Relaxed surfaces of Gd3AlO (Pm-3m)

Miller indices refer to the conventional cell with roughly a = 4.8 Å. A slab's termination, or an adsorbate's site, needn't be the most stable one. Unless it was free, the lattice is the bulk crystal's, which may come from another functional.

A (100) slab (4 Al, 12 Gd and 4 O atoms), relaxed in r2SCAN with the first 10 atoms held:
20
Lattice="6.7322 0 0 0 6.791 0 0 0 22.5513" pbc="T T F"
Gd 1.683 1.668 10.08
Gd 5.049 1.668 10.08
O 0 3.366 10.08
Gd 1.683 5.064 10.08
Gd 5.049 5.064 10.08
O 3.366 6.762 10.08
Gd 0 3.337 12.471
Al 3.366 3.337 12.471
Al 0 6.732 12.471
Gd 3.366 6.732 12.471
Gd 3.366 0.013 7.684
Gd 0 3.408 7.684
Al 3.366 3.362 8.036
Al 0 6.758 8.036
Gd 1.681 1.584 14.854
Gd 5.051 1.584 14.854
O 0 3.282 14.906
Gd 1.685 4.979 14.854
Gd 5.047 4.979 14.854
O 3.366 6.677 14.906

A (100) slab (4 Al, 12 Gd and 4 O atoms), relaxed in r2SCAN with the first 10 atoms held:
20
Lattice="6.7322 0 0 0 6.791 0 0 0 22.5513" pbc="T T F"
Gd 1.681 1.584 6.447
Gd 5.051 1.584 6.447
O 0 3.282 6.395
Gd 1.685 4.979 6.447
Gd 5.047 4.979 6.447
O 3.366 6.677 6.395
Gd 0 3.337 8.83
Al 3.366 3.337 8.83
Al 0 6.732 8.83
Gd 3.366 6.732 8.83
Gd 1.68 1.692 11.248
Gd 5.052 1.692 11.248
Gd 1.686 5.087 11.248
Gd 5.046 5.087 11.248
O 3.366 0 11.278
O 0 3.395 11.278
Al 3.366 3.385 13.3
Al 0 6.781 13.3
Gd 3.366 0.038 13.658
Gd 0 3.434 13.658

A (100) slab with H added as an adsorbate (4 Al, 12 Gd, 1 H and 4 O atoms, net moment 0.9 μB), relaxed in r2SCAN with the first 10 atoms held:
21
Lattice="6.7322 0 0 0 6.791 0 0 0 22.5513" pbc="T T F"
Gd 3.366 0.013 6.434
Gd 0 3.408 6.434
Al 3.366 3.362 6.786
Al 0 6.758 6.786
Gd 1.683 1.668 8.83
Gd 5.049 1.668 8.83
O 0 3.366 8.83
Gd 1.683 5.064 8.83
Gd 5.049 5.064 8.83
O 3.366 6.762 8.83
Al 6.69 6.746 11.226
Gd 0.077 3.281 11.285
Al 3.415 3.363 11.256
Gd 3.286 6.686 11.285
Gd 4.675 1.92 13.737
O 0 3.186 13.661
Gd 5.391 5.296 13.671
O 3.345 6.631 13.665
Gd 1.287 1.125 13.812
Gd 2.079 4.495 13.847
H 2.718 2.529 14.797

A (100) slab (4 Al, 12 Gd and 4 O atoms), relaxed in r2SCAN with the first 10 atoms held:
20
Lattice="6.7322 0 0 0 6.791 0 0 0 22.5513" pbc="T T F"
Gd 3.366 0.013 6.434
Gd 0 3.408 6.434
Al 3.366 3.362 6.786
Al 0 6.758 6.786
Gd 1.683 1.668 8.83
Gd 5.049 1.668 8.83
O 0 3.366 8.83
Gd 1.683 5.064 8.83
Gd 5.049 5.064 8.83
O 3.366 6.762 8.83
Gd 0.004 3.299 11.235
Gd 3.363 6.699 11.235
Al 3.366 3.32 11.372
Al 0.002 6.714 11.37
Gd 5.024 1.587 13.647
Gd 5.075 4.983 13.643
Gd 1.657 1.549 13.662
O 0.005 3.266 13.682
Gd 1.71 4.944 13.661
O 3.361 6.666 13.683
